Relaxed point defects in In4S3Cl3 (P-31m)

Each is one defect in a periodic cell, named by the atoms that it adds and removes. Nearby atoms may have rearranged, and its site needn't be the most stable one. Unless it was free, the lattice is the bulk crystal's, which may come from another functional.

One S vacancy (Cl18In24S17, charge +2), relaxed in r2SCAN+rVV10:
59
Lattice="9.922 5.7284 0 0 11.4569 0 0 0 14.1187" pbc="T T T"
In 3.318 1.918 0.001
In 3.316 9.545 0.005
Cl 2.122 3.684 1.4
Cl 5.699 5.73 1.416
Cl 2.119 7.779 1.403
Cl 8.742 7.8 1.416
Cl 5.441 9.406 1.414
Cl 8.983 11.46 1.383
Cl 5.444 13.517 1.404
Cl 8.743 15.122 1.408
Cl 2.452 11.459 1.465
S 1.103 5.726 4.345
S 1.159 1.869 4.418
S 4.403 3.764 4.431
S 7.715 5.728 4.437
S 4.393 7.695 4.425
S 1.162 9.574 4.414
S 7.657 9.593 4.406
S 7.659 13.325 4.409
In 0 3.821 5.55
In 3.287 5.728 5.579
In 0 7.628 5.551
In 6.613 7.64 5.637
In 6.62 15.272 5.649
In 9.917 17.176 5.642
In 6.879 11.46 5.832
In 3.161 2.158 5.854
In 3.153 9.29 5.86
In 6.614 3.834 8.44
In 3.314 5.732 8.384
In 9.899 5.729 8.423
In 6.614 7.617 8.429
In 9.903 9.516 8.358
In 9.912 13.374 8.366
In 6.576 11.457 8.636
In 3.308 9.564 8.671
In 3.302 13.354 8.668
S 2.157 3.869 9.615
S 5.485 5.726 9.626
S 2.169 7.589 9.625
S 8.818 7.641 9.617
S 8.856 11.44 9.586
S 8.828 15.259 9.606
S 5.537 9.505 9.727
S 2.14 11.458 9.736
S 5.525 13.397 9.73
Cl 1.202 2.053 12.701
Cl 4.496 3.684 12.701
Cl 0.933 5.736 12.675
Cl 7.55 5.738 12.691
Cl 4.5 7.789 12.704
Cl 1.203 9.419 12.703
Cl 7.811 9.392 12.683
Cl 4.244 11.461 12.703
Cl 7.812 13.535 12.676
In 0.007 3.826 14.095
In 6.627 3.828 14.104
In 0.005 7.641 14.093
In 6.626 7.641 14.113

One S vacancy (Cl18In24S17, charge -2), loosely relaxed in r2SCAN+rVV10:
59
Lattice="9.922 5.7284 0 0 11.4569 0 0 0 14.1187" pbc="T T T"
In 0.025 3.819 0.02
In 0.027 7.637 0.041
In 6.638 7.643 0.008
In 3.331 9.551 0.037
In 3.332 13.37 0.034
In 6.647 15.275 0.049
Cl 2.15 3.691 1.429
Cl 5.691 5.73 1.435
Cl 2.159 7.76 1.431
Cl 8.769 7.767 1.411
Cl 5.459 9.435 1.434
Cl 9.003 11.446 1.435
Cl 5.45 13.476 1.44
Cl 2.444 11.462 1.497
Cl 8.768 15.108 1.477
S 0.954 1.923 4.411
S 7.815 9.42 4.424
S 4.317 3.662 4.511
S 7.658 5.582 4.486
S 1.093 5.708 4.452
S 4.377 7.661 4.455
S 1.202 9.547 4.467
S 7.592 13.185 4.499
In 3.632 10.042 5.516
In 6.313 11.154 5.535
In 3.316 5.703 5.623
In 6.59 7.582 5.601
In 3.215 12.981 5.564
In 9.893 13.369 5.589
In 9.912 17.138 5.611
In 0.014 3.811 5.713
In 6.526 15.12 5.684
In 3.338 9.674 8.3
In 0.029 0.044 8.4
In 3.255 2.058 8.395
In 3.276 5.752 8.417
In 6.58 7.689 8.399
In 6.61 11.536 8.357
In 9.893 13.402 8.389
In 6.555 3.795 8.471
In 0.015 3.891 8.502
S 2.21 7.735 9.532
S 5.484 5.761 9.626
S 8.8 7.664 9.61
S 5.521 9.593 9.629
S 2.192 11.516 9.643
S 8.807 15.319 9.605
S 8.807 11.525 9.674
S 5.468 13.372 9.711
S 2.17 3.947 9.775
Cl 1.209 2.043 12.741
Cl 4.524 3.664 12.742
Cl 0.976 5.742 12.745
Cl 7.578 5.718 12.727
Cl 4.504 7.804 12.721
Cl 7.843 9.428 12.715
Cl 4.237 11.46 12.729
Cl 7.841 13.509 12.746
Cl 1.196 9.423 12.759

One S vacancy (Cl18In24S17, charge +1, atomic moments summing to 0.5 μB), relaxed in r2SCAN+rVV10:
59
Lattice="9.922 5.7284 0 0 11.4569 0 0 0 14.1187" pbc="T T T"
In 3.318 1.918 0.006
In 6.626 7.642 0
In 3.317 9.547 0.011
Cl 2.124 3.681 1.406
Cl 5.691 5.731 1.413
Cl 2.121 7.782 1.41
Cl 8.743 7.795 1.415
Cl 5.441 9.408 1.416
Cl 8.985 11.459 1.39
Cl 5.443 13.513 1.406
Cl 8.743 15.12 1.414
Cl 2.451 11.459 1.47
S 1.098 5.726 4.379
S 7.711 5.718 4.43
S 1.154 1.869 4.467
S 4.401 3.745 4.473
S 4.393 7.71 4.478
S 1.178 9.584 4.475
S 7.651 9.591 4.457
S 7.64 13.307 4.462
In 3.283 5.726 5.605
In 6.62 7.628 5.643
In 9.919 9.555 5.596
In 9.921 13.353 5.59
In 9.903 5.722 5.655
In 3.359 9.633 5.73
In 6.5 11.446 5.709
In 3.336 13.298 5.727
In 6.618 15.27 5.656
In 6.612 3.834 8.446
In 3.321 5.733 8.389
In 9.904 5.735 8.437
In 6.615 7.619 8.437
In 9.905 9.523 8.386
In 9.907 13.386 8.384
In 6.582 11.455 8.543
In 3.309 9.563 8.569
In 3.303 13.348 8.567
S 2.182 3.849 9.606
S 5.489 5.726 9.646
S 2.181 7.607 9.612
S 8.816 7.642 9.642
S 8.835 11.452 9.589
S 8.822 15.271 9.633
S 5.527 9.522 9.696
S 2.164 11.456 9.71
S 5.516 13.38 9.694
Cl 1.2 2.053 12.71
Cl 4.501 3.681 12.708
Cl 0.936 5.734 12.685
Cl 7.555 5.738 12.7
Cl 4.501 7.79 12.712
Cl 1.201 9.419 12.714
Cl 7.81 9.398 12.694
Cl 4.242 11.461 12.71
Cl 7.811 13.528 12.691
In 0.007 3.824 14.105
In 6.628 3.828 14.113
In 0.007 7.64 14.104

One S vacancy (Cl42In56S41), relaxed in r2SCAN+rVV10:
139
Lattice="6.6146 0 -14.1187 3.3073 17.1853 0 16.5366 5.7284 0" pbc="T T T"
In 9.926 1.915 -14.113
In 19.844 7.637 -14.116
In 23.15 9.548 -14.115
In 16.547 13.365 -14.117
In 13.235 15.275 -14.113
In 23.156 21.005 -14.116
Cl 8.739 3.677 -12.704
Cl 15.35 3.668 -12.698
Cl 12.293 5.724 -12.71
Cl 18.906 5.727 -12.707
Cl 8.74 7.78 -12.712
Cl 15.349 7.785 -12.705
Cl 21.969 7.779 -12.706
Cl 12.045 9.404 -12.709
Cl 18.659 9.405 -12.707
Cl 8.99 11.458 -12.709
Cl 15.603 11.462 -12.706
Cl 22.214 11.459 -12.708
Cl 12.049 13.509 -12.707
Cl 18.66 13.516 -12.699
Cl 15.36 15.141 -12.706
Cl 21.969 15.132 -12.708
Cl 12.353 17.187 -12.656
Cl 18.905 17.186 -12.711
Cl 15.358 19.231 -12.708
Cl 21.971 19.239 -12.706
Cl 25.282 20.865 -12.708
S 7.72 5.716 -9.669
S 14.324 5.726 -9.655
S 20.952 5.715 -9.655
S 11.019 7.589 -9.665
S 17.635 7.63 -9.653
S 7.712 9.545 -9.671
S 20.981 9.529 -9.655
S 14.326 9.588 -9.657
S 11.038 11.456 -9.671
S 17.649 11.461 -9.657
S 7.747 13.379 -9.663
S 20.908 13.38 -9.666
S 20.943 17.189 -9.673
S 20.904 20.978 -9.658
S 7.821 1.835 -9.636
S 11.011 3.692 -9.636
S 14.324 13.486 -9.634
S 11.134 15.331 -9.64
S 17.528 15.348 -9.641
S 17.517 19.023 -9.642
In 6.675 3.773 -8.469
In 9.923 5.656 -8.469
In 16.529 5.72 -8.451
In 6.596 7.634 -8.476
In 19.849 7.632 -8.455
In 13.226 7.655 -8.465
In 9.927 9.531 -8.478
In 16.535 9.551 -8.457
In 19.861 11.444 -8.46
In 6.62 11.465 -8.473
In 13.234 11.526 -8.464
In 9.979 13.398 -8.477
In 19.782 15.306 -8.479
In 13.382 15.542 -8.475
In 16.209 17.181 -8.482
In 13.38 18.82 -8.473
In 19.768 19.056 -8.475
In 23.128 20.99 -8.465
In 13.218 3.813 -8.447
In 16.536 13.37 -8.449
In 9.925 17.173 -8.441
In 3.305 1.902 -5.662
In 6.628 3.798 -5.677
In 13.226 3.816 -5.653
In 9.925 5.713 -5.686
In 16.532 5.728 -5.667
In 6.618 7.625 -5.684
In 13.234 7.641 -5.67
In 16.541 9.543 -5.664
In 9.925 9.55 -5.686
In 19.845 11.445 -5.674
In 6.603 11.455 -5.689
In 13.234 11.471 -5.682
In 9.929 13.375 -5.685
In 16.539 13.363 -5.655
In 6.601 15.274 -5.671
In 13.248 15.305 -5.663
In 19.827 15.273 -5.686
In 9.919 17.178 -5.656
In 16.495 17.178 -5.679
In 13.248 19.057 -5.661
In 19.821 19.086 -5.684
S 5.511 1.906 -4.46
S 8.835 3.803 -4.482
S 5.517 5.712 -4.482
S 12.118 5.738 -4.468
S 8.828 7.63 -4.488
S 15.437 7.636 -4.459
S 5.506 9.54 -4.493
S 18.746 9.543 -4.457
S 12.13 9.561 -4.481
S 15.427 11.45 -4.464
S 8.81 11.462 -4.492
S 5.494 13.356 -4.482
S 12.134 13.379 -4.485
S 18.755 13.357 -4.467
S 8.807 15.265 -4.469
S 5.501 17.182 -4.459
S 18.713 17.178 -4.491
S 18.747 21.002 -4.464
S 15.445 15.262 -4.43
S 12.103 17.181 -4.427
S 15.446 19.098 -4.43
Cl 1.185 2.037 -1.391
Cl 4.498 3.678 -1.403
Cl 11.109 3.681 -1.403
Cl 7.556 5.732 -1.412
Cl 14.168 5.73 -1.408
Cl 4.497 7.784 -1.414
Cl 11.108 7.785 -1.41
Cl 7.802 9.404 -1.413
Cl 14.415 9.403 -1.407
Cl 4.242 11.46 -1.417
Cl 10.857 11.455 -1.415
Cl 17.476 11.453 -1.408
Cl 7.805 13.51 -1.402
Cl 14.411 13.502 -1.404
Cl 4.497 15.149 -1.395
Cl 11.11 15.129 -1.41
Cl 17.725 15.132 -1.411
Cl 7.54 17.188 -1.408
Cl 14.175 17.186 -1.405
Cl 11.112 19.242 -1.41
Cl 17.727 19.241 -1.409
In 6.623 3.821 -0.001
In 6.616 7.639 -0.001
In 3.309 9.548 -0.003
In 9.921 9.549 0.001
In 3.311 13.367 0
In 16.538 13.368 -0.002
In 13.233 15.277 0
In 13.235 19.096 0.001

One S vacancy (Cl42In56S41, charge -1, atomic moments summing to 0.6 μB), relaxed in r2SCAN+rVV10:
139
Lattice="6.6146 0 -14.1187 3.3073 17.1853 0 16.5366 5.7284 0" pbc="T T T"
In 9.924 1.913 -14.104
In 13.236 3.816 -14.113
In 13.228 7.637 -14.115
In 19.841 7.636 -14.117
In 23.149 9.547 -14.11
In 16.533 9.551 -14.114
In 9.925 13.367 -14.113
In 16.548 13.367 -14.115
In 13.235 15.275 -14.099
In 19.848 19.091 -14.117
In 23.154 21.001 -14.115
Cl 8.74 3.681 -12.704
Cl 15.349 3.662 -12.695
Cl 12.293 5.722 -12.705
Cl 18.897 5.725 -12.712
Cl 8.737 7.779 -12.71
Cl 15.348 7.779 -12.705
Cl 21.959 7.779 -12.707
Cl 12.041 9.401 -12.704
Cl 18.656 9.401 -12.705
Cl 8.985 11.455 -12.707
Cl 15.602 11.462 -12.705
Cl 22.213 11.458 -12.705
Cl 12.048 13.505 -12.704
Cl 18.672 13.498 -12.719
Cl 15.366 15.145 -12.703
Cl 21.969 15.132 -12.709
Cl 18.907 17.18 -12.711
Cl 15.359 19.223 -12.708
Cl 21.972 19.233 -12.706
Cl 25.276 20.863 -12.705
Cl 12.355 17.187 -12.645
S 7.642 1.905 -9.703
S 7.717 5.707 -9.669
S 20.921 5.688 -9.663
S 17.606 7.591 -9.658
S 7.718 9.536 -9.665
S 14.314 9.549 -9.66
S 20.928 9.53 -9.657
S 17.63 11.419 -9.67
S 11.04 11.45 -9.677
S 20.951 13.337 -9.658
S 7.753 13.37 -9.663
S 14.31 13.459 -9.661
S 17.685 15.218 -9.697
S 11.173 15.331 -9.654
S 20.962 17.174 -9.664
S 20.879 20.934 -9.651
S 10.967 3.664 -9.638
S 14.289 5.664 -9.632
S 11.002 7.571 -9.649
S 17.491 18.94 -9.643
In 13.526 15.711 -8.556
In 6.616 3.796 -8.457
In 9.915 5.614 -8.46
In 16.503 5.678 -8.453
In 6.622 7.615 -8.464
In 13.216 7.621 -8.464
In 19.828 7.61 -8.471
In 9.936 9.532 -8.478
In 16.521 9.522 -8.463
In 19.828 11.438 -8.462
In 6.635 11.462 -8.468
In 13.248 11.526 -8.485
In 10.011 13.426 -8.5
In 16.517 13.354 -8.491
In 19.844 15.264 -8.46
In 16.238 16.973 -8.538
In 9.93 17.159 -8.485
In 13.205 18.775 -8.532
In 19.723 19.01 -8.472
In 23.111 20.969 -8.472
In 13.168 3.714 -8.449
In 13.257 15.341 -5.762
In 3.308 1.902 -5.679
In 6.63 3.812 -5.663
In 13.203 3.782 -5.654
In 9.916 5.7 -5.672
In 16.517 5.713 -5.671
In 6.619 7.634 -5.674
In 13.223 7.627 -5.671
In 16.533 9.543 -5.671
In 9.93 9.554 -5.688
In 6.611 11.46 -5.685
In 13.231 11.492 -5.701
In 19.832 11.459 -5.68
In 9.952 13.392 -5.706
In 16.524 13.396 -5.689
In 6.603 15.274 -5.681
In 19.825 15.284 -5.668
In 9.951 17.187 -5.692
In 16.526 17.178 -5.722
In 13.207 19.115 -5.701
In 19.808 19.067 -5.677
S 5.508 1.899 -4.476
S 5.499 5.729 -4.478
S 12.118 5.724 -4.463
S 8.833 7.639 -4.484
S 15.431 7.629 -4.465
S 5.514 9.549 -4.48
S 18.743 9.542 -4.471
S 12.138 9.566 -4.492
S 8.826 11.478 -4.503
S 15.431 11.46 -4.488
S 5.494 13.361 -4.485
S 12.153 13.411 -4.509
S 18.739 13.361 -4.471
S 8.813 15.28 -4.494
S 5.495 17.183 -4.474
S 18.735 20.993 -4.464
S 8.802 3.844 -4.415
S 15.436 15.271 -4.448
S 12.109 17.191 -4.443
S 18.729 17.174 -4.443
S 15.422 19.073 -4.444
Cl 1.187 2.042 -1.392
Cl 4.499 3.669 -1.402
Cl 11.107 3.677 -1.401
Cl 7.553 5.73 -1.403
Cl 14.162 5.728 -1.41
Cl 4.495 7.784 -1.411
Cl 11.106 7.788 -1.41
Cl 7.799 9.405 -1.408
Cl 14.416 9.403 -1.408
Cl 4.25 11.46 -1.404
Cl 10.855 11.454 -1.413
Cl 17.472 11.451 -1.408
Cl 7.807 13.52 -1.4
Cl 14.418 13.509 -1.412
Cl 4.501 15.143 -1.392
Cl 11.107 15.133 -1.408
Cl 17.724 15.132 -1.409
Cl 7.546 17.186 -1.396
Cl 14.169 17.186 -1.408
Cl 11.107 19.237 -1.402
Cl 17.728 19.24 -1.406
In 3.307 9.547 -0.001
In 16.536 13.366 -0.003
In 13.234 15.275 -0.006

One S vacancy (Cl18In24S17, charge +2), relaxed in HSE06:
59
Lattice="9.922 5.7284 0 0 11.4569 0 0 0 14.1187" pbc="T T T"
In 3.317 1.92 0.004
In 3.316 9.548 0.008
Cl 2.114 3.663 1.402
Cl 5.714 5.731 1.406
Cl 2.113 7.795 1.398
Cl 8.735 7.816 1.407
Cl 5.432 9.386 1.411
Cl 9 11.459 1.375
Cl 5.433 13.531 1.401
Cl 8.734 15.104 1.402
Cl 2.469 11.461 1.463
S 1.156 1.885 4.426
S 4.388 3.761 4.441
S 1.112 5.716 4.36
S 4.388 7.691 4.443
S 1.149 9.566 4.437
S 7.659 9.577 4.432
S 7.663 13.339 4.437
S 7.722 5.724 4.463
In 0 3.826 5.557
In 3.288 5.725 5.581
In 0.007 7.61 5.557
In 6.605 7.628 5.643
In 0.005 11.457 5.645
In 6.601 3.821 5.651
In 6.908 11.455 5.839
In 3.144 2.171 5.86
In 3.138 9.271 5.867
In 6.627 3.841 8.434
In 3.319 5.734 8.377
In 9.887 5.718 8.422
In 6.624 7.615 8.425
In 9.895 9.519 8.356
In 9.909 13.392 8.361
In 6.573 11.458 8.633
In 3.307 9.574 8.663
In 3.313 13.347 8.662
S 2.159 3.862 9.58
S 5.49 5.727 9.6
S 2.17 7.597 9.593
S 8.824 7.637 9.6
S 8.854 11.454 9.556
S 8.824 15.257 9.608
S 5.536 9.502 9.697
S 2.131 11.461 9.708
S 5.537 13.406 9.704
Cl 1.211 2.065 12.71
Cl 4.507 3.668 12.709
Cl 0.913 5.736 12.68
Cl 7.534 5.737 12.697
Cl 4.508 7.806 12.715
Cl 1.212 9.407 12.712
Cl 7.823 9.379 12.693
Cl 4.222 11.464 12.711
Cl 7.822 13.55 12.686
In 0.01 3.826 14.097
In 6.627 3.828 14.106
In 0.008 7.64 14.094
In 6.628 7.64 14.112

One S vacancy (Cl18In24S17, charge +1, atomic moments summing to 0.5 μB), relaxed in HSE06:
59
Lattice="9.922 5.7284 0 0 11.4569 0 0 0 14.1187" pbc="T T T"
In 3.319 1.919 0.008
In 6.628 7.64 0.001
In 3.316 9.55 0.014
Cl 2.115 3.661 1.406
Cl 5.709 5.729 1.407
Cl 2.114 7.797 1.405
Cl 8.735 7.811 1.409
Cl 5.432 9.389 1.413
Cl 9.004 11.457 1.386
Cl 5.433 13.527 1.406
Cl 8.732 15.105 1.41
Cl 2.465 11.462 1.466
S 1.108 5.72 4.405
S 1.157 1.884 4.469
S 4.383 3.739 4.484
S 7.723 5.716 4.478
S 4.386 7.712 4.488
S 1.171 9.573 4.487
S 7.651 9.579 4.479
S 7.641 13.316 4.485
In 3.293 5.726 5.608
In 0 7.617 5.593
In 9.918 9.553 5.599
In 6.598 3.811 5.66
In 6.605 7.625 5.651
In 3.334 9.604 5.741
In 6.534 11.445 5.72
In 0.008 11.457 5.657
In 3.312 13.321 5.741
In 6.629 3.848 8.439
In 3.317 5.732 8.384
In 9.878 5.724 8.433
In 6.632 7.612 8.432
In 9.899 9.532 8.381
In 9.906 13.392 8.377
In 6.576 11.454 8.541
In 3.313 9.575 8.561
In 3.317 13.34 8.564
S 2.181 3.838 9.574
S 5.488 5.73 9.617
S 2.184 7.617 9.58
S 8.827 7.646 9.626
S 8.828 11.462 9.564
S 8.823 15.259 9.63
S 5.532 9.509 9.665
S 2.144 11.458 9.671
S 5.535 13.395 9.665
Cl 1.21 2.065 12.718
Cl 4.512 3.664 12.714
Cl 0.915 5.736 12.692
Cl 7.538 5.735 12.708
Cl 4.511 7.809 12.721
Cl 1.21 9.405 12.722
Cl 7.821 9.384 12.704
Cl 4.219 11.463 12.717
Cl 7.822 13.547 12.697
In 0.009 3.823 14.106
In 6.627 3.826 14.115
In 0.007 7.641 14.107

One S vacancy (Cl18In24S17), relaxed in HSE06:
59
Lattice="9.922 5.7284 0 0 11.4569 0 0 0 14.1187" pbc="T T T"
In 3.31 1.915 0.01
In 0.001 3.823 0.003
In 6.619 3.824 0.01
In 0.001 7.64 0.001
In 6.619 7.642 0.015
In 3.31 9.549 0.014
Cl 2.112 3.661 1.411
Cl 5.705 5.728 1.42
Cl 2.109 7.798 1.412
Cl 8.729 7.806 1.418
Cl 5.424 9.399 1.418
Cl 9.001 11.458 1.402
Cl 5.424 13.518 1.409
Cl 8.727 15.108 1.419
Cl 2.451 11.459 1.464
S 1.098 5.728 4.431
S 1.165 1.868 4.516
S 4.407 3.73 4.506
S 7.718 5.724 4.503
S 4.4 7.717 4.505
S 1.18 9.591 4.5
S 7.647 9.593 4.502
S 7.627 13.31 4.495
In 3.3 5.722 5.614
In 9.915 9.547 5.623
In 3.439 9.774 5.634
In 6.33 11.451 5.627
In 3.44 13.131 5.638
In 9.91 13.367 5.604
In 6.611 7.643 5.678
In 0.004 11.45 5.687
In 6.612 15.263 5.687
In 3.32 5.73 8.387
In 9.916 9.537 8.4
In 3.331 9.583 8.445
In 6.563 11.459 8.432
In 3.332 13.318 8.449
In 9.911 13.378 8.386
In 0.008 0.008 8.46
In 6.611 3.818 8.468
In 6.611 7.643 8.462
S 2.213 3.812 9.553
S 5.49 5.729 9.628
S 2.201 7.634 9.556
S 8.825 7.649 9.63
S 8.805 11.456 9.552
S 8.831 15.268 9.62
S 5.522 9.542 9.669
S 2.191 11.451 9.674
S 5.518 13.37 9.67
Cl 1.2 2.07 12.727
Cl 4.504 3.671 12.731
Cl 0.907 5.734 12.708
Cl 7.534 5.737 12.726
Cl 4.505 7.8 12.735
Cl 1.2 9.4 12.731
Cl 7.811 9.388 12.724
Cl 4.216 11.461 12.728
Cl 7.813 13.541 12.718

One S vacancy (Cl18In24S17, charge -1, atomic moments summing to 0.6 μB), relaxed in HSE06:
59
Lattice="9.922 5.7284 0 0 11.4569 0 0 0 14.1187" pbc="T T T"
In 3.32 1.92 0.019
In 0.009 3.826 0.009
In 6.628 3.828 0.021
In 0.01 7.646 0.014
In 6.626 7.645 0.016
In 3.318 9.555 0.027
Cl 2.124 3.671 1.411
Cl 5.708 5.733 1.421
Cl 2.122 7.798 1.418
Cl 8.74 7.791 1.402
Cl 5.437 9.407 1.42
Cl 9.006 11.459 1.407
Cl 5.433 13.519 1.415
Cl 8.733 15.108 1.432
Cl 2.456 11.465 1.472
S 1.031 1.904 4.472
S 4.361 3.69 4.528
S 7.686 5.635 4.514
S 1.104 5.729 4.462
S 4.392 7.694 4.506
S 7.758 9.485 4.474
S 1.219 9.569 4.512
S 7.608 13.227 4.527
In 3.317 5.713 5.627
In 6.609 7.604 5.644
In 3.585 9.942 5.568
In 6.33 11.257 5.595
In 0 11.423 5.648
In 3.296 13.052 5.596
In 9.908 13.376 5.609
In 0.012 3.823 5.677
In 6.565 15.172 5.694
In 0.03 0.028 8.426
In 3.306 1.946 8.416
In 3.315 5.747 8.405
In 0.001 7.663 8.394
In 6.612 7.671 8.43
In 3.352 9.631 8.361
In 6.609 11.483 8.403
In 0.022 3.855 8.451
In 6.598 15.264 8.47
S 2.226 7.69 9.54
S 5.505 5.747 9.618
S 8.829 7.66 9.612
S 5.532 9.56 9.65
S 8.829 11.494 9.616
S 8.834 15.296 9.604
S 2.215 3.873 9.651
S 2.202 11.479 9.65
S 5.507 13.365 9.673
Cl 1.207 2.069 12.739
Cl 4.516 3.674 12.741
Cl 0.929 5.741 12.729
Cl 7.543 5.736 12.732
Cl 4.511 7.809 12.743
Cl 1.204 9.409 12.746
Cl 7.821 9.395 12.727
Cl 4.22 11.464 12.737
Cl 7.825 13.548 12.728

One S vacancy (Cl18In24S17, charge -2), loosely relaxed in HSE06:
59
Lattice="9.922 5.7284 0 0 11.4569 0 0 0 14.1187" pbc="T T T"
In 0.021 3.818 0.017
In 0.027 7.637 0.038
In 6.642 7.637 0.009
In 3.335 9.551 0.033
In 3.337 13.369 0.032
In 6.646 15.28 0.043
Cl 2.137 3.665 1.418
Cl 5.709 5.73 1.419
Cl 2.149 7.785 1.421
Cl 8.755 7.774 1.395
Cl 5.457 9.403 1.419
Cl 9.017 11.446 1.422
Cl 5.45 13.503 1.428
Cl 2.459 11.458 1.478
Cl 8.75 15.096 1.457
S 0.947 1.93 4.428
S 4.304 3.65 4.526
S 7.659 5.58 4.521
S 1.101 5.71 4.481
S 4.35 7.656 4.47
S 7.825 9.408 4.455
S 1.208 9.534 4.485
S 7.587 13.184 4.522
In 3.645 10.062 5.523
In 6.313 11.138 5.538
In 3.325 5.693 5.629
In 6.564 7.581 5.597
In 0.004 11.403 5.608
In 3.198 12.973 5.569
In 9.888 13.37 5.594
In 0.022 3.812 5.725
In 6.51 15.114 5.683
In 3.344 9.693 8.296
In 0.031 0.039 8.396
In 3.263 2.059 8.39
In 3.277 5.753 8.419
In 6.592 7.707 8.389
In 6.613 11.53 8.353
In 9.894 13.409 8.39
In 6.56 3.795 8.465
In 0.003 3.894 8.505
S 2.217 7.747 9.506
S 5.5 5.774 9.594
S 8.806 7.656 9.598
S 5.52 9.591 9.62
S 2.19 11.525 9.632
S 8.806 15.321 9.596
S 8.808 11.535 9.662
S 5.477 13.371 9.693
S 2.162 3.943 9.754
Cl 7.556 5.722 12.732
Cl 4.527 7.814 12.735
Cl 7.841 9.403 12.728
Cl 4.221 11.46 12.735
Cl 1.22 2.056 12.755
Cl 4.536 3.658 12.755
Cl 0.953 5.741 12.751
Cl 1.208 9.412 12.769
Cl 7.843 13.535 12.753
